Relaxed structures: C2/m Ni3Sn4(100) on Pnma YScO3(100)

2 cells of Ni3Sn4(100) on 1 of YScO3(100), with [001] along [001]; the film is strained by +4.2% and −2.4% in the plane and −0.6% along its normal. The learned potential PET-MAD placed the film on the substrate, for up to three pairs of terminations. DFT then relaxed up to 6 Å on each side of the interface, with the rest of the substrate held and the rest of the film rigid, and the same atoms of each slab alone.

The interface (12 Ni, 42 O, 14 Sc, 16 Sn and 14 Y atoms), relaxed in r2SCAN+rVV10:
98
Lattice="5.4169 0 0 0 7.8883 0 0 0 44.8" pbc="T T F"
O 3.432 0.138 6.919
O 3.432 3.809 6.918
O 0.574 1.974 7.365
Y 2.796 5.918 7.592
Sc 5.248 0.116 7.775
Sc 5.247 3.831 7.774
Y 2.654 1.975 7.929
O 4.911 5.918 7.928
O 1.573 4.487 8.874
O 1.574 7.346 8.874
O 4.4 0.506 9.523
O 4.399 3.435 9.521
O 1.989 1.973 10.196
Y 0.148 5.917 10.19
Sc 2.673 0.02 10.559
Sc 2.672 3.925 10.559
O 3.386 5.917 10.806
Y 5.303 1.973 10.949
O 1.044 4.484 11.704
O 1.046 7.349 11.705
O 3.734 0.532 12.315
O 3.734 3.413 12.315
O 0.702 1.972 13.091
Y 2.606 5.916 13.053
Sc 0 0 13.417
Sc 0 3.944 13.417
O 4.715 5.916 13.743
Y 2.811 1.972 13.781
O 1.683 4.476 14.519
O 1.683 7.357 14.519
O 4.392 0.532 15.173
O 4.392 3.413 15.173
O 2.006 1.972 15.948
Y 0.102 5.916 15.911
Sc 2.708 0 16.274
Sc 2.708 3.944 16.274
Y 5.314 1.972 16.638
O 3.41 5.916 16.6
O 1.025 4.476 17.376
O 1.025 7.357 17.376
O 3.734 0.532 18.03
O 3.734 3.413 18.03
O 0.702 1.972 18.806
Y 2.606 5.916 18.768
Sc 0 0 19.132
Sc 0 3.944 19.132
Y 2.811 1.972 19.496
O 4.715 5.916 19.458
O 1.683 4.476 20.233
O 1.683 7.357 20.233
O 4.379 0.54 20.858
O 4.381 3.406 20.859
Y 0.114 5.915 21.617
O 2.028 1.972 21.722
Sc 2.731 3.95 21.975
Sc 2.731 7.883 21.975
O 3.41 5.916 22.302
Y 5.288 1.972 22.365
O 1.029 4.447 23.061
O 1.028 7.386 23.06
O 3.829 0.527 23.688
O 3.829 3.417 23.688
Y 2.723 5.916 24.496
O 0.543 1.972 24.583
Sc 0.092 4.025 24.815
Sc 0.091 7.807 24.814
Y 2.662 1.972 25.005
O 4.829 5.916 25.055
O 1.961 4.142 25.611
O 1.96 7.691 25.611
Ni 2.536 3.983 27.366
Ni 2.536 7.851 27.366
Sn 3.859 1.973 28.083
Sn 3.874 5.917 28.167
Sn 0.74 0.008 29.085
Sn 0.74 3.937 29.085
Ni 3.382 0.015 29.834
Ni 3.381 3.93 29.834
Ni 5.028 1.973 30.432
Ni 5.048 5.917 30.481
Sn 2.201 1.973 31.041
Sn 2.219 5.917 31.041
Sn 4.628 0.007 32.157
Sn 4.628 3.938 32.157
Ni 0.652 1.972 33.038
Ni 0.652 5.916 33.038
Sn 2.09 0.002 33.899
Sn 2.09 3.946 33.899
Sn 4.572 1.973 35.078
Sn 4.572 5.917 35.078
Ni 1.77 1.975 35.546
Ni 1.77 5.919 35.546
Ni 3.386 0.001 36.208
Ni 3.386 3.945 36.208
Sn 0.617 0.002 37.05
Sn 0.617 3.946 37.05
Sn 2.923 1.976 37.94
Sn 2.923 5.92 37.94

The strained slab of C2/m Ni3Sn4(100) alone (12 Ni and 16 Sn atoms), relaxed in r2SCAN+rVV10:
28
Lattice="5.4169 0 0 0 7.8883 0 0 0 24" pbc="T T F"
Ni 2.569 0.002 6.768
Ni 2.569 3.946 6.768
Sn 3.91 1.974 7.36
Sn 3.91 5.918 7.36
Sn 0.721 0.001 8.351
Sn 0.721 3.945 8.351
Ni 3.448 0.001 9.178
Ni 3.448 3.945 9.178
Ni 5.054 1.973 9.735
Ni 5.054 5.917 9.735
Sn 2.23 1.973 10.286
Sn 2.23 5.917 10.286
Sn 4.673 0.001 11.459
Sn 4.673 3.945 11.459
Ni 0.702 1.972 12.302
Ni 0.702 5.916 12.302
Sn 2.14 0.002 13.163
Sn 2.14 3.946 13.163
Sn 4.622 1.973 14.342
Sn 4.622 5.917 14.342
Ni 1.819 1.975 14.809
Ni 1.819 5.919 14.809
Ni 3.436 0.001 15.472
Ni 3.436 3.945 15.472
Sn 0.666 0.002 16.314
Sn 0.666 3.946 16.314
Sn 2.972 1.976 17.204
Sn 2.972 5.92 17.204

The interface (12 Ni, 42 O, 14 Sc, 16 Sn and 14 Y atoms), relaxed in r2SCAN+rVV10:
98
Lattice="5.4169 0 0 0 7.8883 0 0 0 44.8" pbc="T T F"
O 3.432 0.138 7.122
O 3.432 3.809 7.121
O 0.574 1.974 7.569
Y 2.796 5.918 7.795
Sc 5.248 0.116 7.978
Sc 5.247 3.831 7.977
Y 2.654 1.975 8.132
O 4.911 5.918 8.132
O 1.573 4.487 9.077
O 1.574 7.346 9.077
O 4.4 0.506 9.726
O 4.399 3.435 9.724
O 1.989 1.973 10.399
Y 0.148 5.917 10.393
Sc 2.673 0.02 10.762
Sc 2.672 3.925 10.762
O 3.386 5.917 11.009
Y 5.303 1.973 11.153
O 1.044 4.484 11.907
O 1.046 7.349 11.908
O 3.734 0.532 12.519
O 3.734 3.413 12.519
O 0.702 1.972 13.294
Y 2.606 5.916 13.256
Sc 0 0 13.62
Sc 0 3.944 13.62
O 4.715 5.916 13.946
Y 2.811 1.972 13.984
O 1.683 4.476 14.722
O 1.683 7.357 14.722
O 4.392 0.532 15.376
O 4.392 3.413 15.376
Y 0.102 5.916 16.114
O 2.006 1.972 16.152
Sc 2.708 0 16.478
Sc 2.708 3.944 16.478
Y 5.314 1.972 16.841
O 3.41 5.916 16.804
O 1.025 4.476 17.579
O 1.025 7.357 17.579
O 3.734 0.532 18.233
O 3.734 3.413 18.233
O 0.702 1.972 19.009
Y 2.606 5.916 18.971
Sc 0 0 19.335
Sc 0 3.944 19.335
Y 2.811 1.972 19.699
O 4.715 5.916 19.661
O 1.683 4.476 20.437
O 1.683 7.357 20.437
O 4.378 0.513 21.066
O 4.378 3.433 21.067
Y 0.108 5.915 21.813
O 2.031 1.972 21.871
Sc 2.724 3.949 22.204
Sc 2.724 7.883 22.203
Y 5.287 1.972 22.5
O 3.427 5.916 22.558
O 1.045 4.502 23.292
O 1.045 7.328 23.292
O 3.801 0.547 23.92
O 3.801 3.396 23.92
O 0.695 1.971 24.553
Y 2.614 5.915 24.73
Sc 0.09 0.008 25.008
Sc 0.09 3.934 25.009
Y 2.68 1.971 25.319
O 4.775 5.915 25.364
O 1.904 4.147 25.956
O 1.904 7.683 25.956
Sn 4.95 1.97 27.451
Sn 4.932 5.914 27.573
Ni 1.068 3.959 27.835
Ni 1.069 7.87 27.835
Sn 2.502 1.97 28.892
Sn 2.463 5.914 28.88
Sn 5.06 0.054 30.016
Sn 5.06 3.885 30.016
Ni 2.303 0 30.532
Ni 2.303 3.939 30.532
Ni 3.885 5.914 31.247
Ni 3.839 1.97 31.34
Sn 1.157 1.97 31.87
Sn 1.155 5.914 31.852
Sn 3.531 3.942 33.043
Sn 3.531 7.886 33.043
Ni 4.99 1.97 33.833
Ni 4.99 5.914 33.833
Sn 1.03 3.941 34.636
Sn 1.03 7.885 34.636
Sn 3.577 1.967 35.987
Sn 3.577 5.911 35.987
Ni 0.795 1.969 36.291
Ni 0.795 5.913 36.291
Ni 2.324 3.939 36.895
Ni 2.324 7.884 36.895
Sn 5.195 3.942 37.746
Sn 5.195 7.886 37.746

The strained slab of C2/m Ni3Sn4(100) alone (12 Ni and 16 Sn atoms), relaxed in r2SCAN+rVV10:
28
Lattice="5.4169 0 0 0 7.8883 0 0 0 24" pbc="T T F"
Sn 5.243 1.966 6.834
Sn 5.243 5.91 6.833
Ni 1.145 3.938 7.683
Ni 1.145 7.882 7.683
Sn 2.698 1.966 8.287
Sn 2.699 5.91 8.287
Sn 4.985 3.938 9.543
Sn 4.985 7.882 9.543
Ni 2.314 3.938 10.021
Ni 2.314 7.882 10.021
Ni 3.824 1.966 10.814
Ni 3.824 5.91 10.814
Sn 1.156 1.966 11.311
Sn 1.156 5.91 11.311
Sn 3.546 3.938 12.514
Sn 3.546 7.882 12.514
Ni 5.005 1.966 13.304
Ni 5.005 5.91 13.304
Sn 1.045 3.937 14.106
Sn 1.045 7.881 14.106
Sn 3.592 1.963 15.457
Sn 3.592 5.907 15.457
Ni 0.81 1.965 15.761
Ni 0.81 5.909 15.761
Ni 2.338 3.936 16.366
Ni 2.338 7.88 16.366
Sn 5.21 3.938 17.217
Sn 5.21 7.883 17.217

The interface (12 Ni, 42 O, 14 Sc, 16 Sn and 14 Y atoms), relaxed in r2SCAN+rVV10:
98
Lattice="5.4169 0 0 0 7.8883 0 0 0 44.8" pbc="T T F"
O 3.432 0.138 7.035
O 3.432 3.809 7.033
O 0.574 1.974 7.481
Y 2.796 5.918 7.707
Sc 5.248 0.116 7.891
Sc 5.247 3.831 7.89
Y 2.654 1.975 8.045
O 4.911 5.918 8.044
O 1.573 4.487 8.99
O 1.574 7.346 8.99
O 4.4 0.506 9.639
O 4.399 3.435 9.637
O 1.989 1.973 10.312
Y 0.148 5.917 10.305
Sc 2.673 0.02 10.675
Sc 2.672 3.925 10.675
O 3.386 5.917 10.922
Y 5.303 1.973 11.065
O 1.044 4.484 11.82
O 1.046 7.349 11.82
O 3.734 0.532 12.431
O 3.734 3.413 12.431
O 0.702 1.972 13.207
Y 2.606 5.916 13.169
Sc 0 0 13.533
Sc 0 3.944 13.533
Y 2.811 1.972 13.897
O 4.715 5.916 13.859
O 1.683 4.476 14.634
O 1.683 7.357 14.634
O 4.392 0.532 15.289
O 4.392 3.413 15.289
Y 0.102 5.916 16.026
O 2.006 1.972 16.064
Sc 2.708 0 16.39
Sc 2.708 3.944 16.39
O 3.41 5.916 16.716
Y 5.314 1.972 16.754
O 1.025 4.476 17.492
O 1.025 7.357 17.492
O 3.734 0.532 18.146
O 3.734 3.413 18.146
O 0.702 1.972 18.922
Y 2.606 5.916 18.884
Sc 0 0 19.248
Sc 0 3.944 19.248
Y 2.811 1.972 19.611
O 4.715 5.916 19.574
O 1.683 4.476 20.349
O 1.683 7.357 20.349
O 4.383 0.528 20.992
O 4.381 3.416 20.99
Y 0.097 5.915 21.718
O 2.006 1.971 21.802
Sc 2.719 3.945 22.109
Sc 2.72 7.887 22.109
O 3.4 5.915 22.447
Y 5.283 1.974 22.47
O 1.016 4.462 23.162
O 1.021 7.362 23.166
O 3.75 3.391 23.85
O 3.751 0.55 23.851
O 0.581 1.971 24.663
Y 2.652 5.918 24.653
Sc 0.061 4.021 24.879
Sc 0.061 7.81 24.879
O 4.756 5.915 25.154
Y 2.65 1.971 25.286
O 1.835 4.179 25.879
O 1.835 7.653 25.881
Sn 4.203 3.952 27.581
Sn 4.204 7.877 27.582
Ni 1.597 3.956 27.867
Ni 1.598 7.874 27.869
Ni 3.118 1.97 28.809
Ni 3.204 5.914 28.871
Sn 0.498 1.971 29.115
Sn 0.49 5.914 29.134
Sn 2.833 3.946 30.433
Sn 2.833 7.883 30.433
Ni 4.342 1.97 31.188
Ni 4.362 5.914 31.242
Sn 0.373 0.009 32.038
Sn 0.373 3.933 32.038
Sn 2.796 1.968 33.218
Sn 2.796 5.912 33.218
Ni 0.076 1.972 33.764
Ni 0.076 5.916 33.764
Ni 1.633 3.942 34.474
Ni 1.633 7.886 34.474
Sn 4.353 3.942 35.031
Sn 4.353 7.886 35.031
Sn 1.224 1.972 36.27
Sn 1.224 5.916 36.27
Ni 2.754 0.001 36.866
Ni 2.754 3.945 36.866
Sn 4.044 1.975 37.767
Sn 4.044 5.919 37.767

The strained slab of C2/m Ni3Sn4(100) alone (12 Ni and 16 Sn atoms), relaxed in r2SCAN+rVV10:
28
Lattice="5.4169 0 0 0 7.8883 0 0 0 24" pbc="T T F"
Sn 4.113 3.941 6.882
Sn 4.113 7.885 6.882
Ni 1.569 3.941 7.621
Ni 1.569 7.885 7.621
Ni 3.096 1.968 8.24
Ni 3.096 5.913 8.24
Sn 0.346 1.968 8.549
Sn 0.346 5.913 8.549
Sn 2.834 3.941 9.898
Sn 2.834 7.885 9.898
Ni 4.308 1.968 10.676
Ni 4.308 5.913 10.676
Sn 0.354 3.941 11.482
Sn 0.354 7.885 11.482
Sn 2.753 1.966 12.668
Sn 2.753 5.91 12.668
Ni 0.033 1.97 13.213
Ni 0.033 5.914 13.213
Ni 1.59 3.94 13.924
Ni 1.59 7.885 13.924
Sn 4.311 3.94 14.48
Sn 4.311 7.884 14.48
Sn 1.182 1.97 15.72
Sn 1.182 5.914 15.72
Ni 2.711 3.943 16.316
Ni 2.711 7.888 16.316
Sn 4.002 1.973 17.216
Sn 4.002 5.917 17.216
